Relaxed surfaces of RhBiSe (Pbca)

Miller indices refer to the conventional cell with roughly a = 6.3 Å, b = 6.4 Å, c = 12.6 Å. A slab's termination, or an adsorbate's site, needn't be the most stable one. Unless it was free, the lattice is the bulk crystal's, which may come from another functional.

A (001) slab (8 Bi, 8 Rh and 8 Se atoms), relaxed in r2SCAN+rVV10:
24
Lattice="6.3209 0 0 0 6.4382 0 0 0 25.3834" pbc="T T F"
Se 5.467 1.063 7.261
Se 4.015 4.282 7.261
Rh 3.331 2.051 8.043
Rh 6.15 5.27 8.043
Bi 0.802 2.827 8.613
Bi 2.359 6.046 8.613
Bi 3.967 2.963 10.421
Bi 5.514 6.182 10.421
Rh 0.094 2.142 11.156
Rh 3.066 5.362 11.156
Se 2.344 1.232 11.834
Se 0.816 4.451 11.834
Se 5.505 1.988 13.55
Se 3.976 5.207 13.55
Rh 3.255 1.077 14.228
Rh 6.226 4.296 14.228
Bi 0.807 0.256 14.962
Bi 2.354 3.475 14.962
Bi 3.962 0.392 16.77
Bi 5.519 3.611 16.77
Rh 0.171 1.169 17.34
Rh 2.99 4.388 17.34
Se 2.306 2.156 18.123
Se 0.854 5.375 18.123

A (010) slab (16 Bi, 16 Rh and 16 Se atoms), relaxed in r2SCAN+rVV10:
48
Lattice="6.3209 0 0 0 12.6078 0 0 0 26.7831" pbc="T T F"
Bi 4.126 8.724 7.215
Bi 0.966 10.188 7.215
Rh 0.105 7.779 8.192
Rh 3.266 11.132 8.192
Se 2.348 0.818 8.296
Se 5.509 5.485 8.296
Se 2.43 7.137 8.764
Se 5.59 11.775 8.764
Rh 0.194 1.428 9.312
Rh 3.355 4.876 9.312
Bi 4.015 2.286 9.891
Bi 0.855 4.018 9.891
Bi 5.528 8.654 10.442
Bi 2.368 10.257 10.442
Rh 3.134 7.735 11.207
Rh 6.295 11.177 11.207
Se 0.884 0.837 11.481
Se 4.044 5.467 11.481
Se 0.841 7.12 12.102
Se 4.001 11.792 12.102
Rh 3.119 1.52 12.367
Rh 6.279 4.784 12.367
Bi 5.554 2.296 13.141
Bi 2.394 4.008 13.141
Bi 3.927 8.6 13.642
Bi 0.767 10.312 13.642
Rh 0.041 7.824 14.416
Rh 3.202 11.088 14.416
Se 2.32 0.816 14.681
Se 5.48 5.488 14.681
Se 2.276 7.14 15.302
Se 5.437 11.771 15.302
Rh 0.026 1.431 15.576
Rh 3.186 4.873 15.576
Bi 3.953 2.351 16.341
Bi 0.793 3.953 16.341
Bi 5.466 8.589 16.892
Bi 2.306 10.322 16.892
Rh 2.966 7.732 17.471
Rh 6.126 11.18 17.471
Se 0.731 0.833 18.019
Se 3.891 5.471 18.019
Se 0.812 7.122 18.487
Se 3.972 11.789 18.487
Rh 3.055 1.475 18.591
Rh 6.216 4.829 18.591
Bi 5.355 2.42 19.568
Bi 2.195 3.884 19.568
